Relaxed structures: P2/c Lu2WO6(101) on R-3c Al2O3(01-12)

1 cell of Lu2WO6(101) on 3 of Al2O3(01-12), with [010] along [01-1-1]; the film is strained by −1.8% and −4.3% in the plane and +2.9% along its normal. The learned potential PET-MAD placed the film on the substrate, for up to three pairs of terminations. DFT then relaxed up to 6 Å on each side of the interface, with the rest of the substrate held and the rest of the film rigid, and the same atoms of each slab alone.

The interface (60 Al, 28 Lu, 174 O and 14 W atoms), relaxed in r2SCAN+rVV10:
276
Lattice="0 5.1145 0 -14.2472 0 0 0 0 50.4" pbc="T T F"
O -11.106 1.017 7.208
O -6.357 1.017 7.208
O -1.608 1.017 7.208
O -10.264 3.575 7.21
O -5.515 3.575 7.21
O -0.766 3.575 7.21
Al -9.633 0.123 7.617
Al -4.884 0.123 7.617
Al -0.135 0.123 7.617
Al -11.737 2.68 7.617
Al -6.988 2.68 7.617
Al -2.239 2.68 7.617
O -13.317 1.597 8.123
O -8.568 1.597 8.123
O -3.819 1.597 8.123
O -12.803 4.154 8.123
O -8.053 4.154 8.123
O -3.304 4.154 8.123
Al -11.89 0.474 8.898
Al -7.141 0.474 8.898
Al -2.392 0.474 8.898
Al -14.229 3.032 8.899
Al -9.48 3.032 8.899
Al -4.731 3.032 8.899
O -11.137 2.291 9.347
O -6.388 2.291 9.347
O -1.639 2.291 9.347
O -10.233 4.849 9.348
O -5.484 4.849 9.348
O -0.735 4.849 9.348
O -12.609 0.562 10.624
O -7.86 0.562 10.624
O -3.111 0.562 10.624
O -13.511 3.118 10.624
O -8.762 3.118 10.624
O -4.013 3.118 10.624
Al -11.872 2.348 11.01
Al -7.122 2.348 11.01
Al -2.373 2.348 11.01
Al -9.499 4.905 11.011
Al -4.75 4.905 11.011
Al -0.001 4.905 11.011
O -10.418 1.233 11.718
O -5.669 1.233 11.718
O -0.92 1.233 11.718
O -10.953 3.791 11.718
O -6.203 3.791 11.718
O -1.454 3.791 11.718
Al -11.873 0.119 12.426
Al -7.124 0.119 12.426
Al -2.374 0.119 12.426
Al -9.498 2.676 12.426
Al -4.749 2.676 12.426
Al 0 2.676 12.426
O -12.6 1.909 12.781
O -7.851 1.909 12.781
O -3.102 1.909 12.781
O -13.52 4.466 12.781
O -8.771 4.466 12.781
O -4.022 4.466 12.781
O -11.145 0.206 14.126
O -6.396 0.206 14.126
O -1.647 0.206 14.126
O -10.225 2.763 14.126
O -5.476 2.763 14.126
O -0.727 2.763 14.126
Al -11.873 1.996 14.481
Al -7.124 1.996 14.481
Al -2.374 1.996 14.481
Al -9.498 4.553 14.481
Al -4.749 4.553 14.481
Al 0 4.553 14.481
O -13.327 0.881 15.19
O -8.578 0.881 15.19
O -3.829 0.881 15.19
O -12.793 3.438 15.19
O -8.044 3.438 15.19
O -3.295 3.438 15.19
Al -9.498 2.323 15.897
Al -4.749 2.323 15.897
Al 0 2.323 15.897
Al -11.873 4.881 15.897
Al -7.124 4.881 15.897
Al -2.374 4.881 15.897
O -11.145 1.556 16.253
O -6.396 1.556 16.253
O -1.647 1.556 16.253
O -10.225 4.114 16.253
O -5.476 4.114 16.253
O -0.727 4.114 16.253
O -13.52 2.411 17.598
O -8.771 2.411 17.598
O -4.022 2.411 17.598
O -12.6 4.968 17.598
O -7.851 4.968 17.598
O -3.102 4.968 17.598
Al -11.873 1.643 17.953
Al -7.124 1.643 17.953
Al -2.374 1.643 17.953
Al -9.498 4.201 17.953
Al -4.749 4.201 17.953
Al 0 4.201 17.953
O -10.418 0.524 18.67
O -5.668 0.524 18.666
O -0.917 0.535 18.657
O -10.955 3.083 18.666
O -6.202 3.083 18.66
O -1.453 3.091 18.656
Al -14.239 1.979 19.378
Al -9.509 1.967 19.389
Al -4.75 1.967 19.356
Al -11.871 4.528 19.384
Al -7.134 4.516 19.374
Al -2.362 4.538 19.357
O -12.601 1.201 19.743
O -7.853 1.19 19.729
O -3.101 1.215 19.721
O -8.774 3.741 19.741
O -13.517 3.765 19.74
O -4.005 3.758 19.715
O -1.634 4.644 21.05
O -10.244 2.038 21.098
O -5.487 2.071 21.059
O -0.729 2.084 21.062
O -11.154 4.588 21.09
O -6.379 4.58 21.069
Al -7.165 1.281 21.437
Al -2.354 1.328 21.418
Al -4.715 3.848 21.394
Al -11.899 1.278 21.468
Al -9.51 3.797 21.471
Al -14.24 3.868 21.459
O -8.594 0.139 22.124
O -3.821 0.185 22.082
O -13.354 0.198 22.182
O -12.81 2.733 22.182
O -8.055 2.707 22.16
O -3.296 2.74 22.158
Al -4.796 1.572 22.747
Al -11.85 4.168 22.84
Al -7.118 4.18 22.808
Al -2.303 4.245 22.776
Al -9.539 1.553 22.915
Al -0.04 1.699 22.884
O -6.402 0.839 23.137
O -11.199 0.796 23.232
O -1.651 0.881 23.214
O -0.783 3.412 23.214
O -10.258 3.349 23.297
O -5.384 3.4 23.266
O -3.161 4.421 24.405
O -7.521 4.055 24.499
O -9.032 1.331 24.614
O -4.429 1.517 24.582
O -12.574 4.105 24.552
O -13.775 1.722 24.676
W -4.43 3.339 25.066
Lu -6.918 0.773 25.296
Lu -9.191 3.365 25.346
Lu -11.648 0.863 25.384
Lu -2.117 1.05 25.38
W -13.776 3.334 25.733
O -0.962 4.473 26.03
O -5.56 4.125 26.163
O -3.21 2.76 26.279
O -10.34 4.791 26.536
O -7.878 2.158 26.657
O -12.601 2.308 26.744
O -0.835 2.166 26.924
O -10.278 2.197 26.986
O -12.902 4.691 26.957
O -7.931 4.728 27.07
O -3.214 0.27 27.217
O -5.461 1.566 27.242
W -9.101 0.919 27.666
Lu -2.12 3.666 27.939
Lu -13.798 1.021 28.205
Lu -6.775 3.134 28.193
Lu -11.314 3.717 28.212
W -4.361 0.935 28.544
O -10.265 0.384 29.005
O -8.013 1.498 29.031
O -3.257 2.324 29.095
O -5.544 4.693 29.135
O -0.68 4.57 29.204
O -12.561 2.331 29.273
O -5.568 2.059 29.824
O -12.603 4.824 29.826
O -3.187 4.923 29.755
O -0.615 2.062 29.892
O -7.938 3.956 29.968
O -10.198 2.94 30.069
W -13.774 3.446 30.425
Lu -6.9 0.609 30.684
Lu -11.398 1.234 30.866
Lu -4.281 3.429 30.873
Lu -1.679 0.613 31.036
W -9.021 3.446 31.379
O -12.627 2.834 31.721
O -0.604 4.037 31.806
O -7.916 2.03 31.871
O -3.016 2.029 31.913
O -10.182 4.877 31.941
O -5.356 4.972 31.99
O -7.858 4.546 32.533
O -10.201 2.373 32.599
O -3.03 4.644 32.578
O -12.617 0.361 32.707
O -5.299 2.376 32.65
O -0.591 1.57 32.797
W -4.195 0.96 33.139
Lu -11.538 3.787 33.478
Lu -8.931 0.977 33.643
Lu -1.818 3.169 33.653
Lu -6.313 3.798 33.835
W -13.689 0.956 34.089
O -3.021 1.467 34.453
O -5.275 0.453 34.551
O -12.593 2.333 34.624
O -7.642 2.346 34.693
O -0.59 4.691 34.682
O -10.009 4.568 34.769
O -12.506 4.945 35.274
O -9.917 2.062 35.421
O -0.623 2.059 35.353
O -7.679 4.827 35.365
O -2.993 3.956 35.497
O -5.254 2.94 35.598
W -8.829 3.446 35.954
Lu -1.956 0.609 36.213
Lu -6.453 1.234 36.395
Lu -13.583 3.429 36.402
Lu -10.982 0.613 36.565
W -4.076 3.446 36.908
O -7.682 2.834 37.25
O -9.906 4.037 37.335
O -12.318 2.029 37.442
O -2.971 2.03 37.4
O -5.237 4.877 37.47
O -0.411 4.972 37.519
O -5.262 2.356 38.129
O -2.912 4.542 38.093
O -12.328 4.694 38.067
O -0.351 2.383 38.155
O -7.671 0.302 38.411
O -9.917 1.512 38.432
W -13.546 0.953 38.657
Lu -11.175 3.208 39.15
Lu -3.994 0.99 39.206
Lu -6.502 3.738 39.162
Lu -1.431 3.689 39.45
W -8.796 0.882 39.714
O -0.421 0.437 40.029
O -12.401 1.585 39.964
O -7.725 2.31 40.232
O -2.726 2.266 40.298
O -9.977 4.647 40.329
O -5.054 4.687 40.351
O -12.523 4.147 40.745
O -10.012 1.992 41.021
O -7.65 4.888 41.021
O -5.125 2.25 41.05
O -0.365 2.883 41.208
O -2.642 4.713 41.166
Lu -11.495 0.687 41.704
W -3.885 3.447 41.761
Lu -1.347 1.152 41.928
Lu -8.711 3.279 41.993
Lu -6.185 0.802 42.136
W -13.225 3.51 42.358
O -12.989 1.801 42.911
O -2.939 2.406 42.88
O -11.537 4.101 43.017
O -4.845 4.375 42.961
O -7.575 2.017 43.059
O -0.13 4.657 43.104

The strained slab of P2/c Lu2WO6(101) alone (28 Lu, 84 O and 14 W atoms), relaxed in r2SCAN+rVV10:
126
Lattice="0 5.1145 0 -14.2472 0 0 0 0 32" pbc="T T F"
O -6.164 4.136 6.617
O -3.346 4.636 6.64
O -10.351 2.037 6.668
O -13.033 4.378 6.736
O -4.758 1.775 6.82
O -0.629 2.38 6.848
W -4.539 3.501 7.343
Lu -11.709 0.785 7.567
Lu -9.158 3.254 7.686
Lu -2.217 1.168 7.804
Lu -6.304 0.657 7.966
W -13.951 3.444 7.965
O -3.191 2.878 8.545
O -7.818 1.95 8.576
O -0.934 4.725 8.572
O -10.178 4.905 8.613
O -12.688 2.255 8.674
O -5.312 4.122 8.935
O -7.845 4.616 9.306
O -12.744 4.701 9.316
O -0.849 2.278 9.409
O -10.062 2.349 9.451
O -3.164 0.413 9.641
O -5.434 1.57 9.685
W -9.033 0.867 9.91
Lu -2.135 3.7 10.258
Lu -13.814 0.994 10.451
Lu -6.656 3.188 10.492
Lu -11.324 3.723 10.525
W -4.293 0.944 10.999
O -10.173 0.328 11.221
O -7.884 1.467 11.187
O -12.534 2.313 11.527
O -3.212 2.346 11.521
O -0.65 4.582 11.576
O -5.513 4.689 11.582
O -3.162 4.923 12.126
O -5.541 2.056 12.17
O -0.588 2.059 12.237
O -12.534 4.798 12.183
O -7.911 3.954 12.313
O -10.171 2.938 12.414
W -13.747 3.443 12.77
Lu -6.873 0.606 13.03
Lu -11.371 1.231 13.211
Lu -4.253 3.427 13.218
Lu -1.652 0.61 13.381
W -8.993 3.443 13.724
O -12.599 2.831 14.066
O -7.888 2.028 14.216
O -0.576 4.035 14.152
O -2.988 2.026 14.258
O -10.154 4.874 14.286
O -5.328 4.969 14.335
O -10.173 2.37 14.944
O -7.831 4.543 14.878
O -3.002 4.641 14.923
O -5.271 2.373 14.995
O -12.59 0.358 15.052
O -0.564 1.567 15.143
W -4.167 0.957 15.484
Lu -11.51 3.784 15.823
Lu -8.903 0.975 15.988
Lu -1.79 3.166 15.998
Lu -6.285 3.795 16.18
W -13.662 0.953 16.435
O -2.993 1.464 16.798
O -5.248 0.45 16.896
O -12.566 2.331 16.97
O -7.615 2.343 17.038
O -0.562 4.688 17.027
O -9.981 4.565 17.114
O -12.478 4.942 17.619
O -0.596 2.056 17.699
O -7.651 4.824 17.71
O -9.89 2.059 17.766
O -2.966 3.954 17.842
O -5.226 2.938 17.943
W -8.802 3.443 18.299
Lu -1.928 0.606 18.558
Lu -6.426 1.231 18.741
Lu -13.556 3.427 18.747
Lu -10.954 0.61 18.91
W -4.049 3.443 19.253
O -7.655 2.831 19.595
O -2.943 2.028 19.745
O -9.879 4.035 19.68
O -12.291 2.026 19.788
O -5.209 4.874 19.815
O -0.384 4.969 19.864
O -2.885 4.539 20.438
O -12.3 4.692 20.412
O -5.234 2.353 20.474
O -0.323 2.381 20.5
O -7.643 0.299 20.756
O -9.89 1.509 20.777
W -13.519 0.951 21.002
Lu -11.148 3.205 21.495
Lu -6.475 3.736 21.507
Lu -3.966 0.987 21.551
Lu -1.403 3.687 21.795
W -8.768 0.879 22.059
O -12.374 1.582 22.309
O -0.394 0.434 22.374
O -7.697 2.308 22.577
O -2.699 2.264 22.643
O -9.95 4.644 22.675
O -5.027 4.685 22.696
O -12.495 4.145 23.09
O -9.985 1.989 23.366
O -5.098 2.247 23.395
O -7.622 4.885 23.366
O -2.615 4.71 23.512
O -0.337 2.881 23.553
Lu -11.467 0.685 24.049
W -3.858 3.444 24.106
Lu -1.32 1.149 24.273
Lu -8.683 3.276 24.338
Lu -6.158 0.799 24.481
W -13.198 3.508 24.703
O -2.911 2.403 25.225
O -12.961 1.798 25.256
O -4.818 4.372 25.306
O -7.547 2.014 25.404
O -11.51 4.098 25.362
O -0.102 4.654 25.45

The interface (60 Al, 28 Lu, 174 O and 14 W atoms), relaxed in r2SCAN+rVV10:
276
Lattice="0 5.1145 0 -14.2472 0 0 0 0 50.4" pbc="T T F"
O -11.106 1.017 7.085
O -6.357 1.017 7.085
O -1.608 1.017 7.085
O -10.264 3.575 7.087
O -5.515 3.575 7.087
O -0.766 3.575 7.087
Al -9.633 0.123 7.494
Al -4.884 0.123 7.494
Al -0.135 0.123 7.494
Al -11.737 2.68 7.494
Al -6.988 2.68 7.494
Al -2.239 2.68 7.494
O -13.317 1.597 8
O -8.568 1.597 8
O -3.819 1.597 8
O -12.803 4.154 8
O -8.053 4.154 8
O -3.304 4.154 8
Al -11.89 0.474 8.775
Al -7.141 0.474 8.775
Al -2.392 0.474 8.775
Al -14.229 3.032 8.776
Al -9.48 3.032 8.776
Al -4.731 3.032 8.776
O -11.137 2.291 9.225
O -6.388 2.291 9.225
O -1.639 2.291 9.225
O -10.233 4.849 9.225
O -5.484 4.849 9.225
O -0.735 4.849 9.225
O -12.609 0.562 10.501
O -7.86 0.562 10.501
O -3.111 0.562 10.501
O -13.511 3.118 10.502
O -8.762 3.118 10.502
O -4.013 3.118 10.502
Al -11.872 2.348 10.887
Al -7.122 2.348 10.887
Al -2.373 2.348 10.887
Al -9.499 4.905 10.888
Al -4.75 4.905 10.888
Al -0.001 4.905 10.888
O -10.418 1.233 11.595
O -5.669 1.233 11.595
O -0.92 1.233 11.595
O -10.953 3.791 11.595
O -6.203 3.791 11.595
O -1.454 3.791 11.595
Al -11.873 0.119 12.303
Al -7.124 0.119 12.303
Al -2.374 0.119 12.303
Al -9.498 2.676 12.303
Al -4.749 2.676 12.303
Al 0 2.676 12.303
O -12.6 1.909 12.658
O -7.851 1.909 12.658
O -3.102 1.909 12.658
O -13.52 4.466 12.658
O -8.771 4.466 12.658
O -4.022 4.466 12.658
O -11.145 0.206 14.004
O -6.396 0.206 14.004
O -1.647 0.206 14.004
O -10.225 2.763 14.004
O -5.476 2.763 14.004
O -0.727 2.763 14.004
Al -11.873 1.996 14.359
Al -7.124 1.996 14.359
Al -2.374 1.996 14.359
Al -9.498 4.553 14.359
Al -4.749 4.553 14.359
Al 0 4.553 14.359
O -13.327 0.881 15.067
O -8.578 0.881 15.067
O -3.829 0.881 15.067
O -12.793 3.438 15.067
O -8.044 3.438 15.067
O -3.295 3.438 15.067
Al -9.498 2.323 15.775
Al -4.749 2.323 15.775
Al 0 2.323 15.775
Al -11.873 4.881 15.775
Al -7.124 4.881 15.775
Al -2.374 4.881 15.775
O -11.145 1.556 16.13
O -6.396 1.556 16.13
O -1.647 1.556 16.13
O -10.225 4.114 16.13
O -5.476 4.114 16.13
O -0.727 4.114 16.13
O -13.52 2.411 17.475
O -8.771 2.411 17.475
O -4.022 2.411 17.475
O -12.6 4.968 17.475
O -7.851 4.968 17.475
O -3.102 4.968 17.475
Al -11.873 1.643 17.831
Al -7.124 1.643 17.831
Al -2.374 1.643 17.831
Al -9.498 4.201 17.831
Al -4.749 4.201 17.831
Al 0 4.201 17.831
O -10.427 0.534 18.532
O -5.658 0.524 18.537
O -10.963 3.097 18.527
O -6.192 3.081 18.535
O -0.922 0.525 18.56
O -1.456 3.079 18.563
Al -9.496 1.97 19.215
Al -7.102 4.525 19.227
Al -4.737 1.961 19.259
Al -0.022 1.978 19.292
Al -11.893 4.537 19.252
Al -2.373 4.524 19.279
O -12.625 1.216 19.628
O -7.839 1.208 19.57
O -3.099 1.179 19.633
O -4.008 3.734 19.631
O -13.534 3.763 19.644
O -8.757 3.771 19.555
O -10.252 2.119 20.879
O -6.368 4.582 20.926
O -11.152 4.665 20.923
O -5.471 2.024 20.959
O -0.735 2.031 21.034
O -1.649 4.597 21.01
Al -9.482 3.903 21.21
Al -7.13 1.284 21.274
Al -11.896 1.372 21.321
Al -2.395 1.233 21.363
Al -14.24 3.846 21.387
Al -4.732 3.77 21.353
O -8.611 0.23 21.875
O -8.042 2.737 21.932
O -3.833 0.103 22.069
O -13.323 0.19 22.137
O -3.316 2.639 22.082
O -12.777 2.809 22.079
Al -9.494 1.671 22.571
Al -7.084 4.165 22.635
Al -11.777 4.297 22.687
Al -4.864 1.521 22.797
Al -2.39 4.115 22.798
Al -0.048 1.635 22.855
O -10.148 3.467 22.938
O -6.524 0.841 23.029
O -11.09 0.948 23.028
O -5.494 3.343 23.16
O -0.745 3.405 23.172
O -1.7 0.773 23.272
O -8.011 4.247 24.131
O -3.117 3.499 24.446
O -4.559 0.62 24.529
O -13.588 1.667 24.488
O -9.148 1.831 24.489
O -11.702 4.163 24.555
W -9.661 3.607 24.911
Lu -7.244 0.932 25.211
Lu -14 3.734 25.179
Lu -11.714 1.242 25.264
Lu -2.518 1.359 25.27
W -4.61 4.005 25.462
O -6.045 2.844 25.734
O -8.682 4.471 26.239
O -1.13 2.588 26.34
O -10.569 2.944 26.321
O -12.983 0.011 26.488
O -1.107 0.043 26.504
O -3.499 5.021 26.614
O -3.77 2.62 26.715
O -5.989 5.096 26.707
O -12.984 2.575 26.894
O -10.607 0.59 27.13
O -8.223 1.782 27.101
W -14.21 1.268 27.402
Lu -7.285 3.624 27.708
Lu -4.691 1.166 28.012
Lu -2.2 3.633 27.978
Lu -11.857 4.127 28.057
W -9.455 1.228 28.397
O -1.218 1.718 28.697
O -13.176 0.687 28.818
O -10.658 2.57 29.031
O -5.827 2.728 28.999
O -8.371 4.951 28.975
O -3.455 4.966 29.098
O -10.707 0.102 29.639
O -8.314 2.366 29.582
O -3.483 2.474 29.607
O -5.754 0.099 29.706
O -13.078 3.319 29.782
O -1.091 4.335 29.883
W -4.667 3.829 30.239
Lu -12.04 1.552 30.499
Lu -2.29 0.927 30.681
Lu -9.42 3.846 30.687
Lu -6.819 1.548 30.85
W -14.16 3.83 31.193
O -3.519 4.442 31.535
O -5.743 3.238 31.621
O -13.055 0.131 31.685
O -8.155 0.132 31.728
O -10.495 2.303 31.804
O -1.074 2.398 31.755
O -12.998 2.73 32.347
O -8.169 2.631 32.392
O -1.093 4.902 32.413
O -3.51 1.8 32.521
O -10.438 4.9 32.464
O -5.731 0.591 32.612
W -9.334 1.201 32.953
Lu -2.43 3.488 33.292
Lu -14.07 1.184 33.457
Lu -6.957 4.107 33.468
Lu -11.452 3.478 33.649
W -4.581 1.205 33.904
O -8.16 0.694 34.268
O -10.414 1.708 34.365
O -3.486 4.942 34.439
O -5.729 2.584 34.496
O -12.782 4.929 34.507
O -0.901 2.707 34.583
O -3.398 2.331 35.088
O -5.763 0.102 35.168
O -0.81 0.099 35.235
O -12.818 2.448 35.179
O -8.133 3.319 35.311
O -10.393 4.335 35.412
W -13.969 3.829 35.768
Lu -7.095 1.552 36.028
Lu -11.593 0.927 36.21
Lu -4.475 3.846 36.216
Lu -1.874 1.548 36.38
W -9.215 3.83 36.722
O -0.798 3.238 37.15
O -12.821 4.442 37.065
O -8.11 0.131 37.214
O -3.21 0.132 37.257
O -5.55 2.303 37.333
O -10.376 2.398 37.285
O -3.235 2.611 37.907
O -8.055 2.744 37.929
O -10.414 4.903 37.917
O -5.484 4.909 37.982
O -0.734 0.601 38.206
O -12.699 1.78 38.287
W -4.423 1.231 38.509
Lu -9.125 1.127 38.926
Lu -11.721 3.619 39.025
Lu -2.145 4.13 39.029
Lu -6.553 3.596 39.232
W -13.949 1.253 39.531
O -3.275 0.724 39.814
O -5.577 1.792 39.855
O -0.671 2.781 39.879
O -10.155 2.529 40.133
O -7.83 5.049 40.162
O -12.772 0.008 40.352
O -10.286 4.961 40.631
O -0.952 0.253 40.735
O -5.304 4.468 40.807
O -12.732 2.523 40.861
O -3.039 3.296 40.892
O -7.709 2.708 41.247
Lu -11.168 1.477 41.615
W -9.045 3.919 41.581
Lu -0.016 3.729 41.711
Lu -6.487 0.898 41.779
Lu -2.418 1.413 41.867
W -4.358 3.821 42.282
O -4.594 2.05 42.633
O -8.476 0.061 42.688
O -10.153 3.027 42.719
O -0.82 2.277 42.817
O -3.004 4.748 43.022
O -5.693 4.604 43.236

The strained slab of P2/c Lu2WO6(101) alone (28 Lu, 84 O and 14 W atoms), relaxed in r2SCAN+rVV10:
126
Lattice="0 5.1145 0 -14.2472 0 0 0 0 33.6" pbc="T T F"
O -8.183 4.649 7.118
O -10.877 4.8 7.337
O -13.038 2.305 7.52
O -5.444 0.084 7.639
O -3.766 3.043 7.602
O -9.292 2.086 7.703
W -9.52 3.864 8.061
Lu -11.451 1.459 8.468
Lu -7.394 0.923 8.567
Lu -13.868 3.756 8.575
Lu -2.751 1.509 8.686
W -4.858 3.947 8.744
O -6.197 2.73 9.095
O -1.155 2.529 9.393
O -10.84 3.318 9.445
O -8.579 4.513 9.535
O -12.933 0.272 9.552
O -3.601 4.998 9.674
O -1.119 0.009 9.899
O -3.729 2.559 10.16
O -6.064 5.072 10.153
O -8.322 1.845 10.426
O -13.227 2.821 10.396
O -10.618 0.747 10.46
W -14.207 1.284 10.71
Lu -7.332 3.625 11.089
Lu -4.75 1.145 11.347
Lu -2.18 3.646 11.264
Lu -11.778 4.175 11.257
W -9.475 1.27 11.76
O -1.232 1.766 11.957
O -13.167 0.663 12.055
O -5.832 2.729 12.337
O -3.457 4.949 12.345
O -8.38 4.99 12.321
O -10.671 2.633 12.363
O -8.314 2.408 12.915
O -10.719 0.12 12.962
O -5.766 0.117 13.03
O -3.501 2.474 12.984
O -13.089 3.337 13.106
O -1.102 4.353 13.207
W -4.678 3.847 13.563
Lu -12.051 1.57 13.822
Lu -2.302 0.946 14.004
Lu -9.431 3.864 14.01
Lu -6.83 1.566 14.174
W -14.171 3.848 14.517
O -5.754 3.256 14.944
O -3.53 4.46 14.859
O -13.066 0.149 15.009
O -8.166 0.15 15.051
O -10.506 2.322 15.128
O -1.085 2.417 15.079
O -8.18 2.649 15.716
O -13.009 2.748 15.671
O -1.104 4.921 15.737
O -3.521 1.818 15.845
O -10.449 4.918 15.788
O -5.742 0.609 15.935
W -9.345 1.219 16.276
Lu -2.441 3.506 16.616
Lu -14.082 1.202 16.781
Lu -6.968 4.125 16.791
Lu -11.463 3.496 16.973
W -4.593 1.223 17.227
O -8.172 0.712 17.591
O -10.426 1.726 17.688
O -5.74 2.603 17.82
O -12.793 4.947 17.831
O -3.497 4.96 17.762
O -0.912 2.725 17.907
O -3.409 2.349 18.412
O -5.774 0.12 18.491
O -12.829 2.466 18.503
O -0.821 0.117 18.558
O -8.144 3.337 18.635
O -10.404 4.353 18.736
W -13.98 3.847 19.092
Lu -7.106 1.57 19.351
Lu -11.604 0.946 19.533
Lu -4.486 3.864 19.539
Lu -1.885 1.566 19.703
W -9.227 3.848 20.046
O -12.833 4.46 20.388
O -8.121 0.149 20.538
O -0.81 3.256 20.473
O -3.222 0.15 20.58
O -10.387 2.417 20.608
O -5.562 2.322 20.657
O -3.246 2.629 21.231
O -10.425 4.922 21.24
O -8.066 2.762 21.252
O -5.495 4.927 21.305
O -0.745 0.619 21.529
O -12.71 1.798 21.61
W -4.434 1.249 21.832
Lu -9.136 1.145 22.25
Lu -11.732 3.637 22.348
Lu -2.156 4.148 22.352
Lu -6.564 3.614 22.555
W -13.96 1.271 22.855
O -3.287 0.742 23.138
O -5.588 1.81 23.178
O -0.682 2.799 23.202
O -10.166 2.547 23.456
O -7.841 5.067 23.485
O -12.783 0.026 23.675
O -10.297 4.979 23.954
O -0.963 0.271 24.059
O -5.315 4.487 24.131
O -12.743 2.541 24.184
O -3.051 3.314 24.215
O -7.72 2.726 24.571
Lu -11.18 1.495 24.939
W -9.056 3.938 24.904
Lu -0.027 3.747 25.035
Lu -6.498 0.916 25.103
Lu -2.429 1.432 25.191
W -4.37 3.84 25.606
O -8.487 0.079 26.012
O -4.605 2.068 25.957
O -10.164 3.046 26.042
O -0.832 2.296 26.141
O -3.015 4.766 26.345
O -5.704 4.622 26.56
